Relaxed surfaces of Mo2O5 (I-4)

Miller indices refer to the conventional cell with roughly a = 15.5 Å, c = 3.8 Å. A slab's termination, or an adsorbate's site, needn't be the most stable one. Unless it was free, the lattice is the bulk crystal's, which may come from another functional.

A (110) slab with CO added as an adsorbate (CMo40O101), relaxed in RPBE with the first 100 atoms held:
142
Lattice="7.654 0 0 0 22.3464 0 0 0 25.7533" pbc="T T F"
O 1.915 22.19 5.705
O 5.742 22.19 5.705
O 3.815 3.953 6.214
O 7.642 3.953 6.214
O 1.9 8.239 6.294
O 5.727 8.239 6.294
O 1.912 15.565 6.332
O 5.739 15.565 6.332
Mo 3.817 22.093 6.303
Mo 7.644 22.093 6.303
O 3.824 20.317 6.806
O 7.651 20.317 6.806
O 1.913 18.283 7.521
O 5.74 18.283 7.521
O 3.815 6.69 7.601
O 7.642 6.69 7.601
Mo 1.902 7.303 7.691
Mo 5.729 7.303 7.691
Mo 3.817 4.581 7.786
Mo 7.644 4.581 7.786
O 1.918 11.888 7.808
O 5.745 11.888 7.808
Mo 3.824 18.707 7.761
Mo 7.651 18.707 7.761
O 0.002 0.532 7.927
O 3.829 0.532 7.927
O 1.902 5.175 7.928
O 5.729 5.175 7.928
Mo 1.92 16.014 7.96
Mo 5.747 16.014 7.96
O 0.001 16.623 8.085
O 3.828 16.623 8.085
O 3.819 3.088 8.817
O 7.646 3.088 8.817
O 1.917 14.41 8.82
O 5.744 14.41 8.82
O 1.901 8.385 9.167
O 5.728 8.385 9.167
Mo 1.917 12.512 9.36
Mo 5.744 12.512 9.36
O 0.001 19.466 9.366
O 3.828 19.466 9.366
Mo 0.001 1.304 9.703
Mo 3.828 1.304 9.703
O 0.003 12.74 10.044
O 3.83 12.74 10.044
O 1.92 16.929 10.118
O 5.747 16.929 10.118
O 3.824 5.518 10.162
O 7.651 5.518 10.162
O 1.913 1.559 10.258
O 5.74 1.559 10.258
O 1.915 10.781 10.309
O 5.742 10.781 10.309
O 0.003 21.918 10.475
O 3.83 21.918 10.475
Mo 1.905 9.092 10.976
Mo 5.732 9.092 10.976
Mo 3.824 20.215 11.185
Mo 7.651 20.215 11.185
O 1.917 20.154 11.34
O 5.744 20.154 11.34
O 0.018 15.278 11.415
O 3.845 15.278 11.415
O 1.926 7.137 11.54
O 5.753 7.137 11.54
O 0 9.119 11.538
O 3.827 9.119 11.538
Mo 2.868 5.587 11.627
Mo 6.695 5.587 11.627
Mo 1.003 16.76 11.627
Mo 4.83 16.76 11.627
O 0 2.054 11.715
O 3.827 2.054 11.715
O 1.926 4.036 11.714
O 5.753 4.036 11.714
O 0.018 18.241 11.838
O 3.845 18.241 11.838
O 1.917 13.366 11.913
O 5.744 13.366 11.913
Mo 3.824 13.304 12.068
Mo 7.651 13.304 12.068
Mo 1.905 2.081 12.277
Mo 5.732 2.081 12.277
O 0.003 11.601 12.779
O 3.83 11.601 12.779
O 1.915 0.392 12.945
O 5.742 0.392 12.945
O 1.913 9.614 12.995
O 5.74 9.614 12.995
O 3.824 5.655 13.091
O 7.651 5.655 13.091
O 1.92 16.59 13.135
O 5.747 16.59 13.135
O 0.003 20.78 13.209
O 3.83 20.78 13.209
Mo 0.001 9.869 13.551
Mo 3.828 9.869 13.551
Mo 1.917 21.007 13.894
Mo 5.744 21.007 13.894
O 3.826 14.065 13.875
O 7.653 14.086 13.852
O 1.883 2.761 14.089
O 5.746 2.761 14.09
O 3.818 8.05 14.419
O 7.646 8.082 14.441
O 1.935 19.114 14.43
O 5.725 19.113 14.434
O 0.003 16.938 15.158
O 3.829 16.901 15.218
O 1.893 5.949 15.273
O 5.739 5.949 15.274
O 3.834 10.558 15.346
O 0.006 10.666 15.311
Mo 1.936 17.519 15.308
Mo 5.734 17.518 15.312
Mo 3.818 6.518 15.379
Mo 7.645 6.562 15.436
Mo 7.65 14.881 15.441
O 1.91 21.633 15.445
O 5.753 21.634 15.444
Mo 3.824 14.752 15.513
Mo 1.894 3.829 15.57
Mo 5.737 3.829 15.57
O 3.815 4.415 15.589
O 7.642 4.452 15.677
O 1.925 15.27 15.692
O 5.725 15.269 15.695
O 3.824 13.201 16.421
O 0.005 13.269 16.374
Mo 0.004 11.508 16.914
O 1.892 17.985 16.929
O 5.764 17.983 16.933
O 1.914 2.894 16.967
O 5.713 2.895 16.968
O 3.813 6.997 16.997
O 7.642 7.159 17.018
Mo 3.826 11.291 17.049
O 1.774 11.426 17.58
O 5.894 11.427 17.58
C 3.841 9.613 18.231
O 3.856 8.898 19.139

A (110) slab with CO added as an adsorbate (CMo40O101), relaxed in RPBE with the first 100 atoms held:
142
Lattice="7.654 0 0 0 22.3464 0 0 0 25.7533" pbc="T T F"
O 1.915 22.19 5.705
O 5.742 22.19 5.705
O 3.815 3.953 6.214
O 7.642 3.953 6.214
O 1.9 8.239 6.294
O 5.727 8.239 6.294
O 1.912 15.565 6.332
O 5.739 15.565 6.332
Mo 3.817 22.093 6.303
Mo 7.644 22.093 6.303
O 3.824 20.317 6.806
O 7.651 20.317 6.806
O 1.913 18.283 7.521
O 5.74 18.283 7.521
O 3.815 6.69 7.601
O 7.642 6.69 7.601
Mo 1.902 7.303 7.691
Mo 5.729 7.303 7.691
Mo 3.817 4.581 7.786
Mo 7.644 4.581 7.786
O 1.918 11.888 7.808
O 5.745 11.888 7.808
Mo 3.824 18.707 7.761
Mo 7.651 18.707 7.761
O 0.002 0.532 7.927
O 3.829 0.532 7.927
O 1.902 5.175 7.928
O 5.729 5.175 7.928
Mo 1.92 16.014 7.96
Mo 5.747 16.014 7.96
O 0.001 16.623 8.085
O 3.828 16.623 8.085
O 3.819 3.088 8.817
O 7.646 3.088 8.817
O 1.917 14.41 8.82
O 5.744 14.41 8.82
O 1.901 8.385 9.167
O 5.728 8.385 9.167
Mo 1.917 12.512 9.36
Mo 5.744 12.512 9.36
O 0.001 19.466 9.366
O 3.828 19.466 9.366
Mo 0.001 1.304 9.703
Mo 3.828 1.304 9.703
O 0.003 12.74 10.044
O 3.83 12.74 10.044
O 1.92 16.929 10.118
O 5.747 16.929 10.118
O 3.824 5.518 10.162
O 7.651 5.518 10.162
O 1.913 1.559 10.258
O 5.74 1.559 10.258
O 1.915 10.781 10.309
O 5.742 10.781 10.309
O 0.003 21.918 10.475
O 3.83 21.918 10.475
Mo 1.905 9.092 10.976
Mo 5.732 9.092 10.976
Mo 3.824 20.215 11.185
Mo 7.651 20.215 11.185
O 1.917 20.154 11.34
O 5.744 20.154 11.34
O 0.018 15.278 11.415
O 3.845 15.278 11.415
O 1.926 7.137 11.54
O 5.753 7.137 11.54
O 0 9.119 11.538
O 3.827 9.119 11.538
Mo 2.868 5.587 11.627
Mo 6.695 5.587 11.627
Mo 1.003 16.76 11.627
Mo 4.83 16.76 11.627
O 0 2.054 11.715
O 3.827 2.054 11.715
O 1.926 4.036 11.714
O 5.753 4.036 11.714
O 0.018 18.241 11.838
O 3.845 18.241 11.838
O 1.917 13.366 11.913
O 5.744 13.366 11.913
Mo 3.824 13.304 12.068
Mo 7.651 13.304 12.068
Mo 1.905 2.081 12.277
Mo 5.732 2.081 12.277
O 0.003 11.601 12.779
O 3.83 11.601 12.779
O 1.915 0.392 12.945
O 5.742 0.392 12.945
O 1.913 9.614 12.995
O 5.74 9.614 12.995
O 3.824 5.655 13.091
O 7.651 5.655 13.091
O 1.92 16.59 13.135
O 5.747 16.59 13.135
O 0.003 20.78 13.209
O 3.83 20.78 13.209
Mo 0.001 9.869 13.551
Mo 3.828 9.869 13.551
Mo 1.917 21.007 13.894
Mo 5.744 21.007 13.894
O 0.021 14.058 13.921
O 3.827 14.063 13.899
O 1.895 2.782 14.087
O 5.723 2.785 14.086
O 3.791 8.071 14.417
O 5.718 19.125 14.391
O 7.639 8.111 14.462
O 1.905 19.117 14.467
O 3.799 16.915 15.192
O 7.607 16.929 15.198
O 1.889 5.987 15.314
O 5.713 5.992 15.323
O 4.067 10.566 15.319
O 7.622 10.703 15.299
Mo 1.889 17.498 15.29
Mo 5.692 17.558 15.346
O 1.914 21.644 15.44
O 5.753 21.632 15.445
Mo 3.799 6.585 15.452
Mo 7.631 6.587 15.468
Mo 3.834 14.816 15.507
Mo 7.65 14.9 15.473
Mo 1.888 3.862 15.564
Mo 5.716 3.864 15.564
O 3.802 4.473 15.649
O 7.629 4.477 15.648
O 1.931 15.069 15.714
O 5.715 15.436 15.709
O 3.973 13.298 16.552
O 7.343 13.462 16.676
Mo 3.513 11.468 16.851
Mo 7.587 11.606 16.916
O 1.873 17.875 16.934
O 5.694 18.105 16.94
O 1.885 2.924 16.958
O 5.715 2.925 16.957
O 3.787 7.196 17.026
O 7.637 7.166 17.051
O 1.732 11.69 17.367
O 6.768 10.825 18.186
C 4.174 10.739 18.549
O 4.367 10.316 19.617

A (110) slab with H added as an adsorbate (HMo40O100), relaxed in RPBE with the first 100 atoms held:
141
Lattice="7.654 0 0 0 22.3464 0 0 0 25.7533" pbc="T T F"
O 1.915 22.19 5.705
O 5.742 22.19 5.705
O 3.815 3.953 6.214
O 7.642 3.953 6.214
O 1.9 8.239 6.294
O 5.727 8.239 6.294
O 1.912 15.565 6.332
O 5.739 15.565 6.332
Mo 3.817 22.093 6.303
Mo 7.644 22.093 6.303
O 3.824 20.317 6.806
O 7.651 20.317 6.806
O 1.913 18.283 7.521
O 5.74 18.283 7.521
O 3.815 6.69 7.601
O 7.642 6.69 7.601
Mo 1.902 7.303 7.691
Mo 5.729 7.303 7.691
Mo 3.817 4.581 7.786
Mo 7.644 4.581 7.786
O 1.918 11.888 7.808
O 5.745 11.888 7.808
Mo 3.824 18.707 7.761
Mo 7.651 18.707 7.761
O 0.002 0.532 7.927
O 3.829 0.532 7.927
O 1.902 5.175 7.928
O 5.729 5.175 7.928
Mo 1.92 16.014 7.96
Mo 5.747 16.014 7.96
O 0.001 16.623 8.085
O 3.828 16.623 8.085
O 3.819 3.088 8.817
O 7.646 3.088 8.817
O 1.917 14.41 8.82
O 5.744 14.41 8.82
O 1.901 8.385 9.167
O 5.728 8.385 9.167
Mo 1.917 12.512 9.36
Mo 5.744 12.512 9.36
O 0.001 19.466 9.366
O 3.828 19.466 9.366
Mo 0.001 1.304 9.703
Mo 3.828 1.304 9.703
O 0.003 12.74 10.044
O 3.83 12.74 10.044
O 1.92 16.929 10.118
O 5.747 16.929 10.118
O 3.824 5.518 10.162
O 7.651 5.518 10.162
O 1.913 1.559 10.258
O 5.74 1.559 10.258
O 1.915 10.781 10.309
O 5.742 10.781 10.309
O 0.003 21.918 10.475
O 3.83 21.918 10.475
Mo 1.905 9.092 10.976
Mo 5.732 9.092 10.976
Mo 3.824 20.215 11.185
Mo 7.651 20.215 11.185
O 1.917 20.154 11.34
O 5.744 20.154 11.34
O 0.018 15.278 11.415
O 3.845 15.278 11.415
O 1.926 7.137 11.54
O 5.753 7.137 11.54
O 0 9.119 11.538
O 3.827 9.119 11.538
Mo 2.868 5.587 11.627
Mo 6.695 5.587 11.627
Mo 1.003 16.76 11.627
Mo 4.83 16.76 11.627
O 0 2.054 11.715
O 3.827 2.054 11.715
O 1.926 4.036 11.714
O 5.753 4.036 11.714
O 0.018 18.241 11.838
O 3.845 18.241 11.838
O 1.917 13.366 11.913
O 5.744 13.366 11.913
Mo 3.824 13.304 12.068
Mo 7.651 13.304 12.068
Mo 1.905 2.081 12.277
Mo 5.732 2.081 12.277
O 0.003 11.601 12.779
O 3.83 11.601 12.779
O 1.915 0.392 12.945
O 5.742 0.392 12.945
O 1.913 9.614 12.995
O 5.74 9.614 12.995
O 3.824 5.655 13.091
O 7.651 5.655 13.091
O 1.92 16.59 13.135
O 5.747 16.59 13.135
O 0.003 20.78 13.209
O 3.83 20.78 13.209
Mo 0.001 9.869 13.551
Mo 3.828 9.869 13.551
Mo 1.917 21.007 13.894
Mo 5.744 21.007 13.894
O 3.782 14.099 13.845
O 7.637 14.018 13.937
O 1.903 2.784 14.087
O 5.729 2.785 14.086
O 5.769 19.119 14.407
O 3.822 8.091 14.452
O 7.646 8.1 14.451
O 1.896 19.119 14.457
O 3.855 16.976 15.135
O 7.639 16.865 15.181
O 1.906 5.992 15.316
O 5.731 5.992 15.328
O 3.816 10.672 15.286
Mo 1.915 17.485 15.261
Mo 5.771 17.542 15.326
O 0.049 10.612 15.406
Mo 3.781 14.926 15.423
O 1.92 21.643 15.441
O 5.742 21.63 15.446
Mo 3.82 6.587 15.468
Mo 7.648 6.587 15.465
Mo 7.614 14.79 15.53
Mo 1.904 3.865 15.563
Mo 5.731 3.864 15.565
O 7.644 4.477 15.646
O 3.818 4.476 15.65
O 1.86 15.103 15.67
O 5.713 15.346 15.771
O 3.827 13.3 16.361
O 7.566 13.266 16.683
Mo 3.871 11.546 16.88
O 1.919 17.843 16.911
O 5.758 18.06 16.931
O 1.901 2.929 16.959
O 5.732 2.924 16.958
O 0.005 7.177 17.046
O 3.81 7.19 17.047
Mo 0.268 11.451 16.996
O 5.438 11.344 17.644
O 2.05 11.508 17.6
H 7.501 10.531 18.367

A (110) slab with H added as an adsorbate (HMo40O100), relaxed in RPBE with the first 100 atoms held:
141
Lattice="7.654 0 0 0 22.3464 0 0 0 25.7533" pbc="T T F"
O 1.915 22.19 5.705
O 5.742 22.19 5.705
O 3.815 3.953 6.214
O 7.642 3.953 6.214
O 1.9 8.239 6.294
O 5.727 8.239 6.294
O 1.912 15.565 6.332
O 5.739 15.565 6.332
Mo 3.817 22.093 6.303
Mo 7.644 22.093 6.303
O 3.824 20.317 6.806
O 7.651 20.317 6.806
O 1.913 18.283 7.521
O 5.74 18.283 7.521
O 3.815 6.69 7.601
O 7.642 6.69 7.601
Mo 1.902 7.303 7.691
Mo 5.729 7.303 7.691
Mo 3.817 4.581 7.786
Mo 7.644 4.581 7.786
O 1.918 11.888 7.808
O 5.745 11.888 7.808
Mo 3.824 18.707 7.761
Mo 7.651 18.707 7.761
O 0.002 0.532 7.927
O 3.829 0.532 7.927
O 1.902 5.175 7.928
O 5.729 5.175 7.928
Mo 1.92 16.014 7.96
Mo 5.747 16.014 7.96
O 0.001 16.623 8.085
O 3.828 16.623 8.085
O 3.819 3.088 8.817
O 7.646 3.088 8.817
O 1.917 14.41 8.82
O 5.744 14.41 8.82
O 1.901 8.385 9.167
O 5.728 8.385 9.167
Mo 1.917 12.512 9.36
Mo 5.744 12.512 9.36
O 0.001 19.466 9.366
O 3.828 19.466 9.366
Mo 0.001 1.304 9.703
Mo 3.828 1.304 9.703
O 0.003 12.74 10.044
O 3.83 12.74 10.044
O 1.92 16.929 10.118
O 5.747 16.929 10.118
O 3.824 5.518 10.162
O 7.651 5.518 10.162
O 1.913 1.559 10.258
O 5.74 1.559 10.258
O 1.915 10.781 10.309
O 5.742 10.781 10.309
O 0.003 21.918 10.475
O 3.83 21.918 10.475
Mo 1.905 9.092 10.976
Mo 5.732 9.092 10.976
Mo 3.824 20.215 11.185
Mo 7.651 20.215 11.185
O 1.917 20.154 11.34
O 5.744 20.154 11.34
O 0.018 15.278 11.415
O 3.845 15.278 11.415
O 1.926 7.137 11.54
O 5.753 7.137 11.54
O 0 9.119 11.538
O 3.827 9.119 11.538
Mo 2.868 5.587 11.627
Mo 6.695 5.587 11.627
Mo 1.003 16.76 11.627
Mo 4.83 16.76 11.627
O 0 2.054 11.715
O 3.827 2.054 11.715
O 1.926 4.036 11.714
O 5.753 4.036 11.714
O 0.018 18.241 11.838
O 3.845 18.241 11.838
O 1.917 13.366 11.913
O 5.744 13.366 11.913
Mo 3.824 13.304 12.068
Mo 7.651 13.304 12.068
Mo 1.905 2.081 12.277
Mo 5.732 2.081 12.277
O 0.003 11.601 12.779
O 3.83 11.601 12.779
O 1.915 0.392 12.945
O 5.742 0.392 12.945
O 1.913 9.614 12.995
O 5.74 9.614 12.995
O 3.824 5.655 13.091
O 7.651 5.655 13.091
O 1.92 16.59 13.135
O 5.747 16.59 13.135
O 0.003 20.78 13.209
O 3.83 20.78 13.209
Mo 0.001 9.869 13.551
Mo 3.828 9.869 13.551
Mo 1.917 21.007 13.894
Mo 5.744 21.007 13.894
O 0.003 14.043 13.878
O 3.834 14.047 13.883
O 1.901 2.785 14.089
O 5.728 2.787 14.087
O 3.82 8.084 14.434
O 7.648 8.085 14.435
O 1.92 19.066 14.445
O 5.739 19.102 14.436
O 7.65 16.861 15.143
Mo 1.927 17.425 15.082
O 3.849 16.872 15.17
O 1.903 5.998 15.332
O 5.73 5.999 15.332
O 0 10.629 15.329
O 3.833 10.629 15.329
Mo 5.752 17.501 15.338
O 5.754 21.633 15.446
Mo 3.818 6.594 15.468
Mo 7.645 6.594 15.467
Mo 0 14.787 15.501
Mo 3.834 14.789 15.507
O 1.916 21.584 15.465
Mo 1.902 3.87 15.562
Mo 5.729 3.872 15.561
O 1.918 15.064 15.64
O 3.815 4.485 15.653
O 7.643 4.485 15.653
O 5.748 15.277 15.824
O 3.849 13.173 16.458
O 7.636 13.17 16.453
O 5.815 18.038 16.941
O 1.9 2.935 16.96
O 5.728 2.937 16.959
O 3.816 7.222 17.04
O 7.644 7.222 17.04
Mo 3.822 11.401 16.959
Mo 7.64 11.4 16.959
O 1.933 17.696 16.981
H 1.09 17.91 17.424
O 1.918 11.323 17.539
O 5.748 11.286 17.559

A (110) slab with OH added as an adsorbate (HMo40O101), relaxed in RPBE with the first 100 atoms held:
142
Lattice="7.654 0 0 0 22.3464 0 0 0 25.7533" pbc="T T F"
O 1.915 22.19 5.705
O 5.742 22.19 5.705
O 3.815 3.953 6.214
O 7.642 3.953 6.214
O 1.9 8.239 6.294
O 5.727 8.239 6.294
O 1.912 15.565 6.332
O 5.739 15.565 6.332
Mo 3.817 22.093 6.303
Mo 7.644 22.093 6.303
O 3.824 20.317 6.806
O 7.651 20.317 6.806
O 1.913 18.283 7.521
O 5.74 18.283 7.521
O 3.815 6.69 7.601
O 7.642 6.69 7.601
Mo 1.902 7.303 7.691
Mo 5.729 7.303 7.691
Mo 3.817 4.581 7.786
Mo 7.644 4.581 7.786
O 1.918 11.888 7.808
O 5.745 11.888 7.808
Mo 3.824 18.707 7.761
Mo 7.651 18.707 7.761
O 0.002 0.532 7.927
O 3.829 0.532 7.927
O 1.902 5.175 7.928
O 5.729 5.175 7.928
Mo 1.92 16.014 7.96
Mo 5.747 16.014 7.96
O 0.001 16.623 8.085
O 3.828 16.623 8.085
O 3.819 3.088 8.817
O 7.646 3.088 8.817
O 1.917 14.41 8.82
O 5.744 14.41 8.82
O 1.901 8.385 9.167
O 5.728 8.385 9.167
Mo 1.917 12.512 9.36
Mo 5.744 12.512 9.36
O 0.001 19.466 9.366
O 3.828 19.466 9.366
Mo 0.001 1.304 9.703
Mo 3.828 1.304 9.703
O 0.003 12.74 10.044
O 3.83 12.74 10.044
O 1.92 16.929 10.118
O 5.747 16.929 10.118
O 3.824 5.518 10.162
O 7.651 5.518 10.162
O 1.913 1.559 10.258
O 5.74 1.559 10.258
O 1.915 10.781 10.309
O 5.742 10.781 10.309
O 0.003 21.918 10.475
O 3.83 21.918 10.475
Mo 1.905 9.092 10.976
Mo 5.732 9.092 10.976
Mo 3.824 20.215 11.185
Mo 7.651 20.215 11.185
O 1.917 20.154 11.34
O 5.744 20.154 11.34
O 0.018 15.278 11.415
O 3.845 15.278 11.415
O 1.926 7.137 11.54
O 5.753 7.137 11.54
O 0 9.119 11.538
O 3.827 9.119 11.538
Mo 2.868 5.587 11.627
Mo 6.695 5.587 11.627
Mo 1.003 16.76 11.627
Mo 4.83 16.76 11.627
O 0 2.054 11.715
O 3.827 2.054 11.715
O 1.926 4.036 11.714
O 5.753 4.036 11.714
O 0.018 18.241 11.838
O 3.845 18.241 11.838
O 1.917 13.366 11.913
O 5.744 13.366 11.913
Mo 3.824 13.304 12.068
Mo 7.651 13.304 12.068
Mo 1.905 2.081 12.277
Mo 5.732 2.081 12.277
O 0.003 11.601 12.779
O 3.83 11.601 12.779
O 1.915 0.392 12.945
O 5.742 0.392 12.945
O 1.913 9.614 12.995
O 5.74 9.614 12.995
O 3.824 5.655 13.091
O 7.651 5.655 13.091
O 1.92 16.59 13.135
O 5.747 16.59 13.135
O 0.003 20.78 13.209
O 3.83 20.78 13.209
Mo 0.001 9.869 13.551
Mo 3.828 9.869 13.551
Mo 1.917 21.007 13.894
Mo 5.744 21.007 13.894
O 7.584 14.141 13.84
O 3.78 14.014 13.918
O 1.898 2.781 14.087
O 5.731 2.781 14.087
O 1.97 19.125 14.403
O 3.811 8.097 14.452
O 7.65 8.103 14.473
O 5.725 19.112 14.471
O 0.098 17.045 15.126
O 3.793 16.869 15.161
O 1.9 5.986 15.317
O 5.732 5.99 15.314
O 7.65 10.718 15.282
Mo 5.763 17.428 15.258
O 3.895 10.644 15.355
Mo 7.537 15.036 15.379
Mo 1.994 17.58 15.356
O 1.906 21.629 15.447
O 5.754 21.658 15.435
Mo 3.817 6.577 15.455
Mo 7.646 6.586 15.474
Mo 3.708 14.747 15.531
Mo 1.899 3.86 15.564
Mo 5.73 3.862 15.563
O 3.815 4.47 15.636
O 7.642 4.473 15.654
O 5.589 15.142 15.661
O 1.87 15.377 15.785
O 7.603 13.417 16.385
O 3.679 13.168 16.592
Mo 7.566 11.652 16.846
O 5.781 17.753 16.915
O 1.905 2.924 16.96
O 5.722 2.925 16.959
O 3.817 7.147 17.043
Mo 4.002 11.366 17.036
O 1.989 18.122 16.955
O 7.645 7.172 17.059
O 5.829 11.528 17.567
O 1.347 11.336 17.791
O 3.621 10.216 18.479
H 2.688 10.097 18.739

A (110) slab with N added as an adsorbate (Mo40NO100), relaxed in RPBE with the first 72 atoms held:
141
Lattice="7.654 0 0 0 22.3464 0 0 0 25.7533" pbc="T T F"
O 1.915 22.191 5.705
O 5.742 22.191 5.705
O 3.815 3.952 6.214
O 7.642 3.952 6.214
O 1.9 8.238 6.293
O 5.727 8.238 6.293
O 1.912 15.565 6.332
O 5.739 15.565 6.332
Mo 3.817 22.093 6.304
Mo 7.644 22.093 6.304
O 3.824 20.318 6.807
O 7.651 20.318 6.807
O 1.912 18.284 7.522
O 5.739 18.284 7.522
O 3.815 6.69 7.6
O 7.642 6.69 7.6
Mo 1.902 7.303 7.69
Mo 5.729 7.303 7.69
Mo 3.817 4.58 7.787
Mo 7.644 4.58 7.787
O 1.918 11.888 7.807
O 5.745 11.888 7.807
Mo 3.824 18.708 7.761
Mo 7.651 18.708 7.761
O 0.002 0.532 7.928
O 3.829 0.532 7.928
O 1.902 5.174 7.928
O 5.729 5.174 7.928
Mo 1.92 16.015 7.959
Mo 5.747 16.015 7.959
O 0.001 16.624 8.085
O 3.828 16.624 8.085
O 3.819 3.088 8.818
O 7.646 3.088 8.818
O 1.917 14.411 8.819
O 5.744 14.411 8.819
O 1.901 8.385 9.167
O 5.728 8.385 9.167
Mo 1.917 12.512 9.359
Mo 5.744 12.512 9.359
O 0.001 19.466 9.367
O 3.828 19.466 9.367
Mo 0.001 1.304 9.704
Mo 3.828 1.304 9.704
O 0.003 12.74 10.043
O 3.83 12.74 10.043
O 1.92 16.93 10.118
O 5.747 16.93 10.118
O 3.824 5.518 10.162
O 7.651 5.518 10.162
O 1.913 1.559 10.259
O 5.74 1.559 10.259
O 1.915 10.781 10.308
O 5.742 10.781 10.308
O 0.003 21.918 10.476
O 3.83 21.918 10.476
Mo 1.905 9.092 10.975
Mo 5.732 9.092 10.975
Mo 3.824 20.215 11.186
Mo 7.651 20.215 11.186
O 1.917 20.154 11.341
O 5.744 20.154 11.341
O 0.018 15.278 11.415
O 3.845 15.278 11.415
O 0 9.119 11.537
O 3.827 9.119 11.537
Mo 2.868 5.587 11.627
Mo 6.695 5.587 11.627
Mo 1.003 16.76 11.627
Mo 4.83 16.76 11.627
O 1.925 4.036 11.714
O 5.752 4.036 11.714
O 1.925 7.14 11.535
O 5.754 7.143 11.537
O 3.837 2.057 11.717
O 7.645 2.053 11.72
O 1.931 13.339 11.778
O 3.862 18.248 11.842
O 5.78 13.383 11.933
O 0.016 18.254 11.854
Mo 3.859 13.318 12.04
Mo 0.025 13.301 12.056
Mo 5.731 2.031 12.295
Mo 1.906 2.094 12.271
O 0.003 11.577 12.738
O 3.838 11.643 12.775
O 1.92 0.39 12.916
O 5.734 0.358 12.957
O 1.939 9.648 13.025
O 5.702 9.621 13.011
O 0.007 5.667 13.086
O 3.82 5.683 13.091
O 1.963 16.581 13.079
O 5.718 16.549 13.152
O 3.849 20.76 13.249
O 7.632 20.782 13.238
Mo 7.632 9.868 13.531
Mo 3.814 9.913 13.623
O 0.136 13.978 13.882
O 3.944 14.176 13.854
Mo 5.746 20.874 13.931
Mo 1.917 21.045 13.883
O 1.908 2.772 14.086
O 5.728 2.767 14.088
O 0.003 8.101 14.444
O 1.872 19.147 14.413
O 3.819 8.143 14.505
O 5.759 19.042 14.478
O 0.085 16.917 15.107
O 3.721 17.056 15.183
O 1.911 5.991 15.323
O 5.733 5.988 15.291
O 7.48 10.682 15.253
O 3.744 10.784 15.289
Mo 5.759 17.301 15.309
Mo 7.651 6.578 15.443
Mo 4.037 15.086 15.383
Mo 1.841 17.626 15.39
O 1.923 21.674 15.43
Mo 3.827 6.593 15.473
Mo 0.248 14.689 15.515
O 5.746 21.574 15.451
Mo 1.91 3.864 15.559
Mo 5.732 3.863 15.552
O 3.822 4.477 15.629
O 7.648 4.469 15.619
O 6.042 15.153 15.636
O 1.975 15.44 15.76
O 0.397 13.15 16.549
O 3.907 13.723 16.656
Mo 4.126 11.823 16.9
O 1.906 2.933 16.957
O 5.734 2.937 16.954
O 7.622 7.132 17.032
Mo 7.528 11.322 16.986
O 5.728 17.655 16.957
O 1.799 18.188 16.979
O 3.844 7.134 17.067
O 5.834 11.64 17.731
O 0.622 10.194 17.992
N 3.045 11.442 18.089
